Relaxed structures: P4/mmm NbRu(111) on Pmc21 AlGaN2(100) [wurtzite (11-20)]

5 cells of NbRu(111) on 3 of AlGaN2(100), with [1-21] along [01-1]; the film is strained by −2.0% and −2.1% in the plane and +3.0% along its normal. The learned potential PET-MAD placed the film on the substrate, for up to three pairs of terminations. DFT then relaxed up to 6 Å on each side of the interface, with the rest of the substrate held and the rest of the film rigid, and the same atoms of each slab alone.

The interface (36 Al, 36 Ga, 72 N, 35 Nb and 35 Ru atoms), relaxed in r2SCAN+rVV10:
214
Lattice="5.0877 5.4351 0 -10.1755 5.4351 0 0 0 44.8" pbc="T T F"
N -1.853 1.844 7.009
N -4.398 3.591 7.009
N 0.689 3.591 7.009
N -6.941 7.279 7.009
N -1.854 7.279 7.009
N -4.398 9.027 7.009
Al -0.094 1.993 7.221
Al -2.639 3.441 7.224
Al 2.449 3.441 7.224
Al -5.182 7.428 7.221
Al -0.094 7.428 7.221
Al -2.639 8.876 7.224
Ga -5.078 4.534 8.526
Ga 0.01 4.534 8.526
Ga -7.622 6.335 8.525
Ga -2.534 6.335 8.525
Ga 2.554 6.335 8.525
Ga -5.078 9.969 8.526
N 0.597 0.937 8.577
N -7.035 4.497 8.579
N -1.947 4.497 8.579
N 3.14 4.497 8.579
N -4.49 6.372 8.577
N 0.597 6.372 8.577
N -1.893 1.841 10.143
N -4.438 3.593 10.143
N 0.65 3.593 10.143
N -6.981 7.277 10.143
N -1.893 7.277 10.143
N -4.438 9.028 10.143
Al 0.003 1.819 10.168
Al -2.542 3.615 10.168
Al 2.546 3.615 10.168
Al -5.085 7.254 10.168
Al 0.003 7.254 10.168
Al -2.542 9.05 10.168
N 0.588 0.94 11.72
N -7.043 4.494 11.721
Ga -5.084 4.521 11.717
N -1.956 4.494 11.721
Ga 0.004 4.521 11.717
N 3.132 4.494 11.721
Ga -7.629 6.348 11.717
Ga -2.541 6.348 11.717
Ga 2.547 6.348 11.717
N -4.5 6.375 11.72
N 0.588 6.375 11.72
Ga -5.084 9.956 11.717
Al 0 1.816 13.286
N -1.889 1.854 13.286
N -4.433 3.581 13.286
Al -2.544 3.619 13.286
N 0.655 3.581 13.286
Al 2.544 3.619 13.286
N -6.977 7.289 13.286
Al -5.088 7.251 13.286
N -1.889 7.289 13.286
Al 0 7.251 13.286
N -4.433 9.017 13.286
Al -2.544 9.054 13.286
N 0.58 0.944 14.856
N -7.051 4.491 14.856
Ga -5.09 4.52 14.856
N -1.963 4.491 14.856
Ga -0.002 4.52 14.856
N 3.124 4.491 14.856
Ga -7.634 6.35 14.856
N -4.507 6.379 14.856
Ga -2.546 6.35 14.856
N 0.58 6.379 14.856
Ga 2.542 6.35 14.856
Ga -5.09 9.955 14.856
Al 0 1.816 16.427
N -1.889 1.854 16.427
N -4.433 3.581 16.427
Al -2.544 3.619 16.427
N 0.655 3.581 16.427
Al 2.544 3.619 16.427
N -6.977 7.289 16.427
Al -5.088 7.251 16.427
N -1.889 7.289 16.427
Al 0 7.251 16.427
N -4.433 9.017 16.427
Al -2.544 9.054 16.427
N 0.58 0.944 17.998
N -7.051 4.491 17.998
Ga -5.09 4.52 17.998
N -1.963 4.491 17.998
Ga -0.002 4.52 17.998
N 3.124 4.491 17.998
Ga -7.634 6.35 17.998
N -4.507 6.379 17.998
Ga -2.546 6.35 17.998
N 0.58 6.379 17.998
Ga 2.542 6.35 17.998
Ga -5.09 9.955 17.998
Al -0.003 1.819 19.559
N -1.894 1.85 19.562
N -4.442 3.588 19.569
Al -2.551 3.618 19.55
N 0.653 3.586 19.572
Al 2.544 3.612 19.564
N -6.981 7.277 19.579
Al -5.091 7.255 19.561
N -1.896 7.292 19.576
Al -0.004 7.253 19.571
N -4.441 9.025 19.587
Al -2.549 9.057 19.575
N 0.591 0.935 21.11
Ga -5.1 4.52 21.147
N -1.95 4.523 21.077
Ga -0.001 4.532 21.144
N 3.123 4.482 21.131
Ga 2.54 6.338 21.127
N -4.512 6.379 21.124
Ga -2.551 6.354 21.148
N 0.587 6.383 21.142
N -7.061 4.478 21.165
Ga -7.639 6.337 21.156
Ga -5.095 9.96 21.174
N -1.82 1.931 22.615
Al -2.52 3.662 22.617
Al 0.053 1.821 22.672
N -4.388 3.572 22.674
N 0.628 3.596 22.731
Al 2.502 3.628 22.704
Al 0.011 7.244 22.731
Al -5.119 7.263 22.663
N -1.887 7.257 22.745
Al -2.546 9.014 22.736
N -6.999 7.279 22.753
N -4.45 9.014 22.778
N 0.662 0.837 24.141
N 3.059 4.672 24.126
N -1.961 4.561 24.151
N -4.541 6.378 24.188
N 0.672 6.358 24.245
Ga 2.642 6.655 24.223
N -6.894 4.309 24.281
Ga -4.876 4.432 24.356
Ga 0.01 4.48 24.39
Ga -7.439 6.233 24.373
Ga -2.539 6.44 24.42
Ga -5.197 9.852 24.422
Nb 2.245 4.823 25.973
Nb -4.957 7.237 25.973
Ru 0.95 7.582 25.981
Nb -1.525 8.611 25.971
Nb 0.608 1.111 26.084
Nb -2.281 4.092 26.08
Ru -7 6.001 26.881
Ru 0.216 3.494 26.987
Ru -2.833 6.492 27.119
Ru -5.699 9.801 27.077
Nb -1.849 1.593 27.533
Nb -0.208 6.054 27.601
Nb -4.794 4.559 27.691
Nb -7.476 8.11 27.91
Nb -3.318 9.284 27.939
Ru 0.82 1.043 28.742
Ru -2.09 4.125 28.815
Ru -5.131 7.271 28.844
Ru 2.018 5.064 28.882
Ru -1.115 8.221 28.951
Nb -3.724 2.205 29.495
Nb 0.228 3.345 29.711
Nb -6.98 5.457 29.701
Nb -2.805 6.436 29.696
Nb -5.615 9.932 29.788
Ru -1.451 1.524 30.53
Ru -4.475 4.676 30.596
Ru -0.375 5.82 30.604
Ru -7.502 8.023 30.612
Ru -3.385 8.841 30.74
Nb -2.07 3.914 31.57
Nb 2.001 5.001 31.57
Nb -9.193 6.088 31.57
Nb -5.122 7.175 31.57
Nb -1.052 8.262 31.57
Ru -3.741 2.012 32.505
Ru 0.329 3.099 32.505
Ru -6.794 5.273 32.505
Ru -2.724 6.36 32.505
Ru -5.776 9.621 32.505
Nb -1.355 1.246 33.393
Nb -4.408 4.507 33.393
Nb -0.338 5.594 33.393
Nb -7.46 7.768 33.393
Nb -3.39 8.855 33.393
Ru -2.022 3.744 34.427
Ru 2.049 4.831 34.427
Ru -9.145 5.918 34.427
Ru -5.074 7.005 34.427
Ru -1.004 8.092 34.427
Nb 0.351 3.03 35.333
Nb -6.772 5.204 35.333
Nb -2.702 6.291 35.333
Nb 1.368 7.378 35.333
Nb -5.754 9.552 35.333
Ru -1.333 1.172 36.112
Ru -4.385 4.433 36.112
Ru -0.315 5.52 36.112
Ru -7.438 7.694 36.112
Ru -3.368 8.781 36.112
Nb -2.027 3.771 37.26
Nb 2.043 4.858 37.26
Nb -9.149 5.945 37.26
Nb -5.079 7.032 37.26
Nb -1.009 8.119 37.26
Ru 0.369 2.955 37.758
Ru -6.754 5.129 37.758
Ru -2.684 6.216 37.758
Ru 1.387 7.303 37.758
Ru -5.736 9.477 37.758

The strained slab of P4/mmm NbRu(111) alone (35 Nb and 35 Ru atoms), relaxed in r2SCAN+rVV10:
70
Lattice="5.0877 5.4351 0 -10.1755 5.4351 0 0 0 25.6" pbc="T T F"
Nb 1.928 5.394 6.979
Nb -5.443 7.552 7.008
Nb -1.05 8.704 7.037
Nb 0.89 1.113 7.111
Nb -2.366 4.385 7.096
Ru 0.09 3.815 7.74
Ru -2.965 7.084 7.71
Ru -3.896 2.434 7.908
Ru 4.207 4.682 7.89
Ru -6.937 5.691 7.93
Nb -1.312 1.818 8.59
Nb 2.354 2.84 8.646
Nb -0.732 6.114 8.619
Nb -3.58 9.382 8.597
Nb -4.426 5.106 8.702
Ru 1.83 5.498 9.483
Ru -5.317 7.677 9.526
Ru -1.177 8.569 9.619
Ru -2.143 4.065 9.757
Ru -9.248 6.218 9.769
Nb 0.405 3.48 10.536
Nb -3.868 2.292 10.555
Nb 4.047 4.497 10.605
Nb -6.675 5.593 10.56
Nb -3.031 6.688 10.554
Ru -1.46 1.595 11.429
Ru -0.483 5.937 11.408
Ru -3.523 9.226 11.395
Ru -4.454 4.618 11.62
Ru -7.557 7.876 11.598
Nb -2.115 3.967 12.444
Nb 1.955 5.054 12.444
Nb -9.238 6.141 12.444
Nb -5.168 7.228 12.444
Nb -1.097 8.315 12.444
Ru -3.787 2.065 13.38
Ru 0.283 3.152 13.38
Ru -6.839 5.326 13.38
Ru -2.769 6.413 13.38
Ru -5.822 9.674 13.38
Nb -1.4 1.299 14.268
Nb -4.453 4.56 14.268
Nb -0.383 5.647 14.268
Nb -7.506 7.821 14.268
Nb -3.436 8.908 14.268
Ru -2.067 3.797 15.301
Ru 2.003 4.884 15.301
Ru -9.19 5.971 15.301
Ru -5.12 7.058 15.301
Ru -1.05 8.145 15.301
Nb 0.305 3.083 16.208
Nb -6.817 5.257 16.208
Nb -2.747 6.344 16.208
Nb 1.323 7.431 16.208
Nb -5.8 9.605 16.208
Ru -1.378 1.225 16.986
Ru -4.431 4.486 16.986
Ru -0.361 5.573 16.986
Ru -7.483 7.747 16.986
Ru -3.413 8.834 16.986
Nb -2.072 3.824 18.135
Nb 1.998 4.911 18.135
Nb -9.195 5.998 18.135
Nb -5.125 7.085 18.135
Nb -1.054 8.172 18.135
Ru 0.323 3.008 18.632
Ru -6.799 5.182 18.632
Ru -2.729 6.269 18.632
Ru 1.341 7.356 18.632
Ru -5.782 9.53 18.632

The interface (36 Al, 36 Ga, 72 N, 35 Nb and 35 Ru atoms), relaxed in r2SCAN+rVV10:
214
Lattice="5.0877 5.4351 0 -10.1755 5.4351 0 0 0 44.8" pbc="T T F"
N -1.853 1.844 7.148
N -4.398 3.591 7.149
N 0.689 3.591 7.149
N -6.941 7.279 7.148
N -1.854 7.279 7.148
N -4.398 9.027 7.149
Al -0.094 1.993 7.36
Al -2.639 3.441 7.363
Al 2.449 3.441 7.363
Al -5.182 7.428 7.36
Al -0.094 7.428 7.36
Al -2.639 8.876 7.363
N 0.597 0.937 8.716
N -7.035 4.497 8.718
Ga -5.078 4.534 8.666
N -1.947 4.497 8.718
Ga 0.01 4.534 8.666
N 3.14 4.497 8.718
Ga -7.622 6.335 8.665
Ga -2.534 6.335 8.665
Ga 2.554 6.335 8.665
N -4.49 6.372 8.716
N 0.597 6.372 8.716
Ga -5.078 9.969 8.666
N -1.893 1.841 10.282
Al 0.003 1.819 10.307
N -4.438 3.593 10.282
Al -2.542 3.615 10.308
N 0.65 3.593 10.282
Al 2.546 3.615 10.308
N -6.981 7.277 10.282
Al -5.085 7.254 10.307
N -1.893 7.277 10.282
Al 0.003 7.254 10.307
N -4.438 9.028 10.282
Al -2.542 9.05 10.308
N 0.588 0.94 11.86
N -7.043 4.494 11.86
Ga -5.084 4.521 11.857
N -1.956 4.494 11.86
Ga 0.004 4.521 11.857
N 3.132 4.494 11.86
Ga -7.629 6.348 11.857
Ga -2.541 6.348 11.857
Ga 2.547 6.348 11.857
N -4.5 6.375 11.86
N 0.588 6.375 11.86
Ga -5.084 9.956 11.857
Al 0 1.816 13.425
N -1.889 1.854 13.425
N -4.433 3.581 13.425
Al -2.544 3.619 13.425
N 0.655 3.581 13.425
Al 2.544 3.619 13.425
N -6.977 7.289 13.425
Al -5.088 7.251 13.425
N -1.889 7.289 13.425
Al 0 7.251 13.425
N -4.433 9.017 13.425
Al -2.544 9.054 13.425
N 0.58 0.944 14.996
N -7.051 4.491 14.996
Ga -5.09 4.52 14.996
N -1.963 4.491 14.996
Ga -0.002 4.52 14.996
N 3.124 4.491 14.996
Ga -7.634 6.35 14.996
N -4.507 6.379 14.996
Ga -2.546 6.35 14.996
N 0.58 6.379 14.996
Ga 2.542 6.35 14.996
Ga -5.09 9.955 14.996
Al 0 1.816 16.567
N -1.889 1.854 16.567
N -4.433 3.581 16.567
Al -2.544 3.619 16.567
N 0.655 3.581 16.567
Al 2.544 3.619 16.567
N -6.977 7.289 16.567
Al -5.088 7.251 16.567
N -1.889 7.289 16.567
Al 0 7.251 16.567
N -4.433 9.017 16.567
Al -2.544 9.054 16.567
N 0.58 0.944 18.137
N -7.051 4.491 18.137
Ga -5.09 4.52 18.137
N -1.963 4.491 18.137
Ga -0.002 4.52 18.137
N 3.124 4.491 18.137
Ga -7.634 6.35 18.137
N -4.507 6.379 18.137
Ga -2.546 6.35 18.137
N 0.58 6.379 18.137
Ga 2.542 6.35 18.137
Ga -5.09 9.955 18.137
N -1.877 1.845 19.699
Al 0.013 1.798 19.724
N -4.449 3.586 19.7
Al -2.562 3.598 19.669
N 0.675 3.566 19.669
Al 2.568 3.619 19.723
N -6.988 7.279 19.727
Al -5.098 7.253 19.728
N -1.901 7.304 19.682
Al -0.01 7.263 19.695
Al -2.555 9.072 19.72
N -4.444 9.029 19.752
N -1.986 4.495 21.191
Ga -0.034 4.556 21.154
Ga -2.577 6.336 21.211
N 0.613 6.376 21.229
N -7.054 4.531 21.297
Ga -5.105 4.517 21.28
N 3.178 4.5 21.3
Ga 2.561 6.333 21.262
Ga -7.647 6.385 21.332
N -4.535 6.365 21.308
N 0.579 0.931 21.35
Ga -5.045 9.925 21.399
Al -2.612 3.606 22.735
N 0.644 3.655 22.669
N -1.801 7.27 22.682
N -1.909 1.864 22.807
Al -0.044 1.927 22.835
N -4.472 3.551 22.824
Al 0.067 7.212 22.825
Al -2.417 9.017 22.848
Al 2.515 3.74 22.876
Al -5.129 7.159 22.935
N -7.027 7.373 22.892
N -4.303 8.874 22.927
Ga -0.172 4.534 24.137
N -2.038 4.579 24.162
Ga -2.436 6.418 24.228
N 0.631 6.349 24.443
N -4.509 6.222 24.505
N -6.97 4.167 24.598
Ga -4.934 4.265 24.627
N 2.838 4.56 24.568
Ga 2.71 6.631 24.587
Ga -7.823 7.021 24.642
N 0.389 1.761 24.658
Ga -4.314 9.109 24.849
Ru -2.637 3.533 26.012
Ru 1.249 4.822 26.023
Ru -9.666 5.73 26.119
Ru -5.792 7.153 26.065
Ru -1.736 7.999 26.064
Nb 0.579 7.286 26.343
Nb -0.23 2.83 26.365
Nb 3.692 4.102 26.359
Nb -7.345 5.081 26.443
Nb -3.47 6.176 26.569
Ru -2.053 1.166 27.731
Ru -5.096 4.412 27.748
Ru -1.054 5.519 27.75
Ru 2.038 2.315 27.752
Ru -4.056 8.79 27.777
Nb -2.699 3.662 28.512
Nb 0.344 0.445 28.591
Nb 1.354 4.796 28.551
Nb -5.775 6.978 28.574
Nb -1.687 8.028 28.583
Ru -0.347 2.997 29.454
Ru 3.728 4.095 29.454
Ru -7.456 5.165 29.467
Ru -3.4 6.249 29.452
Ru 0.674 7.33 29.463
Nb -2.032 1.15 30.458
Nb 2.045 2.24 30.464
Nb -5.067 4.395 30.473
Nb -1.017 5.476 30.451
Nb -4.064 8.754 30.471
Ru -2.69 3.607 31.33
Ru 1.38 4.694 31.33
Ru -9.813 5.781 31.33
Ru -5.743 6.868 31.33
Ru -1.673 7.955 31.33
Nb -0.291 2.791 32.266
Nb -7.414 4.965 32.266
Nb -3.344 6.052 32.266
Nb 0.726 7.139 32.266
Nb -6.397 9.313 32.266
Ru -5.024 4.18 33.272
Ru -0.953 5.267 33.272
Ru 3.117 6.354 33.272
Ru -8.076 7.441 33.272
Ru -4.006 8.528 33.272
Nb -2.645 3.443 34.123
Nb 1.425 4.53 34.123
Nb -9.768 5.617 34.123
Nb -5.698 6.704 34.123
Nb -1.628 7.791 34.123
Ru -0.256 2.665 35.123
Ru -7.379 4.839 35.123
Ru -3.309 5.926 35.123
Ru 0.761 7.013 35.123
Ru -6.362 9.187 35.123
Nb -5.005 4.118 36.134
Nb -0.935 5.205 36.134
Nb 3.135 6.292 36.134
Nb -8.058 7.379 36.134
Nb -3.988 8.466 36.134
Ru -2.632 3.392 36.83
Ru 1.438 4.479 36.83
Ru -9.755 5.566 36.83
Ru -5.685 6.654 36.83
Ru -1.615 7.74 36.83
Nb -0.262 2.699 37.679
Nb -7.385 4.873 37.679
Nb -3.315 5.96 37.679
Nb 0.756 7.047 37.679
Nb -6.367 9.221 37.679

The strained slab of P4/mmm NbRu(111) alone (35 Nb and 35 Ru atoms), relaxed in r2SCAN+rVV10:
70
Lattice="5.0877 5.4351 0 -10.1755 5.4351 0 0 0 25.6" pbc="T T F"
Ru 0.223 0.8 7.063
Ru -2.82 4.057 7.059
Ru 1.249 5.154 7.06
Ru -5.868 7.317 7.064
Ru -1.808 8.411 7.06
Nb -0.428 3.237 7.584
Nb 3.637 4.315 7.589
Nb -7.558 5.41 7.583
Nb -3.478 6.49 7.587
Nb 0.583 7.583 7.584
Ru -2.14 1.489 8.597
Ru 1.935 2.567 8.603
Ru -5.191 4.746 8.601
Ru -1.119 5.83 8.604
Ru -4.174 9.096 8.601
Nb 0.252 0.705 9.494
Nb -2.793 3.965 9.492
Nb 1.286 5.057 9.492
Nb -5.837 7.226 9.494
Nb -1.778 8.316 9.492
Ru -0.427 3.259 10.334
Ru -7.552 5.436 10.33
Ru 0.588 7.602 10.338
Ru 3.646 4.325 10.353
Ru -3.475 6.502 10.35
Nb -2.083 1.309 11.397
Nb 1.98 2.391 11.398
Nb -5.145 4.566 11.399
Nb -1.059 5.655 11.399
Nb -4.109 8.918 11.398
Ru 0.317 0.436 12.274
Ru -2.736 3.697 12.274
Ru 1.334 4.784 12.274
Ru -5.789 6.958 12.274
Ru -1.719 8.045 12.274
Nb -0.337 2.881 13.209
Nb -7.46 5.055 13.209
Nb -3.39 6.142 13.209
Nb 0.68 7.229 13.209
Nb -6.443 9.403 13.209
Ru -5.07 4.27 14.215
Ru -1 5.357 14.215
Ru 3.071 6.444 14.215
Ru -8.122 7.531 14.215
Ru -4.052 8.618 14.215
Nb -2.691 3.533 15.066
Nb 1.379 4.62 15.066
Nb -9.814 5.707 15.066
Nb -5.744 6.794 15.066
Nb -1.674 7.881 15.066
Ru -0.303 2.755 16.067
Ru -7.425 4.929 16.067
Ru -3.355 6.016 16.067
Ru 0.715 7.103 16.067
Ru -6.408 9.277 16.067
Nb -5.051 4.208 17.077
Nb -0.981 5.295 17.077
Nb 3.089 6.382 17.077
Nb -8.104 7.469 17.077
Nb -4.034 8.556 17.077
Ru -2.679 3.482 17.774
Ru 1.392 4.569 17.774
Ru -9.802 5.657 17.774
Ru -5.731 6.744 17.774
Ru -1.661 7.831 17.774
Nb -0.308 2.789 18.622
Nb -7.431 4.963 18.622
Nb -3.361 6.05 18.622
Nb 0.71 7.137 18.622
Nb -6.413 9.311 18.622

The interface (36 Al, 36 Ga, 72 N, 35 Nb and 35 Ru atoms), relaxed in r2SCAN+rVV10:
214
Lattice="5.0877 5.4351 0 -10.1755 5.4351 0 0 0 44.8" pbc="T T F"
N 0.616 0.947 7.018
N -7.017 4.485 7.018
N -1.93 4.485 7.018
N 3.158 4.485 7.018
N -4.472 6.382 7.018
N 0.616 6.382 7.018
Ga -5.208 4.695 7.197
Ga -0.12 4.695 7.197
Ga -7.752 6.171 7.197
Ga -2.664 6.171 7.197
Ga 2.424 6.171 7.197
Ga -5.208 10.13 7.197
Al 0.004 1.836 8.525
Al -2.543 3.597 8.524
Al 2.545 3.597 8.524
Al -5.084 7.271 8.525
Al 0.004 7.271 8.525
Al -2.543 9.032 8.524
N -1.884 1.845 8.55
N -4.431 3.588 8.551
N 0.656 3.588 8.551
N -6.972 7.28 8.55
N -1.884 7.28 8.55
N -4.432 9.024 8.551
N 0.579 0.953 10.127
N -7.054 4.481 10.127
N -1.966 4.481 10.127
N 3.122 4.481 10.127
N -4.509 6.388 10.127
N 0.579 6.388 10.127
Ga -5.092 4.528 10.151
Ga -0.004 4.528 10.151
Ga -7.635 6.341 10.151
Ga -2.547 6.341 10.151
Ga 2.541 6.341 10.151
Ga -5.092 9.963 10.151
N -1.894 1.85 11.7
Al -0.002 1.818 11.702
N -4.438 3.585 11.701
Al -2.546 3.617 11.702
N 0.649 3.585 11.701
Al 2.541 3.617 11.702
N -6.981 7.285 11.7
Al -5.09 7.253 11.702
N -1.894 7.285 11.7
Al -0.002 7.253 11.702
N -4.438 9.02 11.701
Al -2.546 9.052 11.702
N 0.58 0.944 13.27
N -7.051 4.491 13.27
Ga -5.09 4.52 13.27
N -1.963 4.491 13.27
Ga -0.002 4.52 13.27
N 3.124 4.491 13.27
Ga -7.634 6.35 13.27
N -4.507 6.379 13.27
Ga -2.546 6.35 13.27
N 0.58 6.379 13.27
Ga 2.542 6.35 13.27
Ga -5.09 9.955 13.27
Al 0 1.816 14.841
N -1.889 1.854 14.841
N -4.433 3.581 14.841
Al -2.544 3.619 14.841
N 0.655 3.581 14.841
Al 2.544 3.619 14.841
N -6.977 7.289 14.841
Al -5.088 7.251 14.841
N -1.889 7.289 14.841
Al 0 7.251 14.841
N -4.433 9.017 14.841
Al -2.544 9.054 14.841
N 0.58 0.944 16.411
N -7.051 4.491 16.411
Ga -5.09 4.52 16.411
N -1.963 4.491 16.411
Ga -0.002 4.52 16.411
N 3.124 4.491 16.411
Ga -7.634 6.35 16.411
N -4.507 6.379 16.411
Ga -2.546 6.35 16.411
N 0.58 6.379 16.411
Ga 2.542 6.35 16.411
Ga -5.09 9.955 16.411
Al 0 1.816 17.982
N -1.889 1.854 17.982
N -4.433 3.581 17.982
Al -2.544 3.619 17.982
N 0.655 3.581 17.982
Al 2.544 3.619 17.982
N -6.977 7.289 17.982
Al -5.088 7.251 17.982
N -1.889 7.289 17.982
Al 0 7.251 17.982
N -4.433 9.017 17.982
Al -2.544 9.054 17.982
Ga -5.092 4.524 19.544
N 3.131 4.496 19.534
Ga 2.54 6.35 19.538
N 0.581 6.377 19.546
Ga -5.087 9.957 19.548
N 0.587 0.941 19.555
N -7.049 4.485 19.562
N -1.963 4.504 19.553
Ga -0.003 4.521 19.553
Ga -7.631 6.344 19.55
N -4.51 6.381 19.566
Ga -2.551 6.355 19.555
Al 0.009 1.827 21.127
N -1.874 1.879 21.072
N -4.438 3.587 21.11
Al -2.545 3.623 21.121
N 0.662 3.593 21.125
Al 2.552 3.615 21.092
N -6.987 7.271 21.125
Al -5.096 7.255 21.149
N -1.901 7.27 21.146
Al -0.006 7.251 21.115
N -4.431 9.017 21.112
Al -2.547 9.041 21.136
Ga -5.123 4.538 22.648
N 3.198 4.578 22.582
N 0.634 6.371 22.645
Ga 2.567 6.393 22.619
N 0.557 0.953 22.723
N -7.062 4.47 22.733
N -1.965 4.463 22.717
Ga -0.011 4.527 22.709
Ga -7.678 6.34 22.707
Ga -2.561 6.302 22.714
N -4.527 6.374 22.746
Ga -5.035 9.964 22.688
Al 2.553 3.82 24.096
N -7.053 7.446 24.132
N -1.915 1.888 24.192
N -4.475 3.626 24.205
N 0.707 3.585 24.242
N -4.342 8.925 24.167
Al -0.024 1.829 24.336
Al -2.571 3.655 24.348
N -1.745 7.078 24.266
Al -5.211 7.225 24.336
Al 0.154 7.221 24.257
Al -2.398 8.868 24.304
Nb -4.946 4.514 26.001
Ru 0.982 4.858 25.98
Nb -1.486 5.899 25.995
Nb -7.895 7.534 26.024
Nb -2.294 1.337 26.128
Nb -4.453 9.283 26.136
Ru -1.905 8.728 26.876
Ru 0.221 0.785 27
Ru -2.81 3.789 27.113
Ru -5.661 7.09 27.083
Nb -0.199 3.337 27.592
Nb 3.275 4.301 27.572
Nb 0.306 7.275 27.697
Nb -7.453 5.406 27.918
Nb -3.29 6.561 27.94
Ru -2.071 1.417 28.83
Ru -4.243 9.206 28.765
Ru 2.033 2.352 28.908
Ru -5.117 4.562 28.854
Ru -1.101 5.503 28.968
Nb 1.377 4.923 29.5
Nb 0.247 0.637 29.726
Nb -2.794 3.721 29.701
Nb -1.865 8.178 29.704
Nb -5.596 7.215 29.799
Ru -0.362 3.108 30.621
Ru 3.659 4.248 30.554
Ru -7.483 5.31 30.627
Ru 0.635 7.391 30.616
Ru -3.368 6.128 30.751
Nb -2.052 1.201 31.582
Nb 2.018 2.288 31.582
Nb -5.105 4.462 31.582
Nb -1.035 5.549 31.582
Nb -4.087 8.81 31.582
Ru 0.346 0.386 32.518
Ru -2.706 3.647 32.518
Ru 1.364 4.734 32.518
Ru -5.759 6.908 32.518
Ru -1.689 7.995 32.518
Nb -0.32 2.881 33.406
Nb -7.443 5.055 33.406
Nb -3.373 6.142 33.406
Nb 0.698 7.229 33.406
Nb -6.425 9.403 33.406
Ru -5.057 4.292 34.44
Ru -0.987 5.379 34.44
Ru 3.084 6.466 34.44
Ru -8.109 7.553 34.44
Ru -4.039 8.64 34.44
Nb -2.684 3.577 35.346
Nb 1.386 4.665 35.346
Nb -9.807 5.751 35.346
Nb -5.737 6.838 35.346
Nb -1.667 7.926 35.346
Ru -0.298 2.807 36.124
Ru -7.421 4.981 36.124
Ru -3.35 6.068 36.124
Ru 0.72 7.155 36.124
Ru -6.403 9.329 36.124
Nb -5.062 4.319 37.273
Nb -0.992 5.406 37.273
Nb 3.079 6.493 37.273
Nb -8.114 7.58 37.273
Nb -4.044 8.667 37.273
Ru -2.666 3.503 37.77
Ru 1.404 4.59 37.77
Ru -9.789 5.677 37.77
Ru -5.719 6.764 37.77
Ru -1.649 7.851 37.77
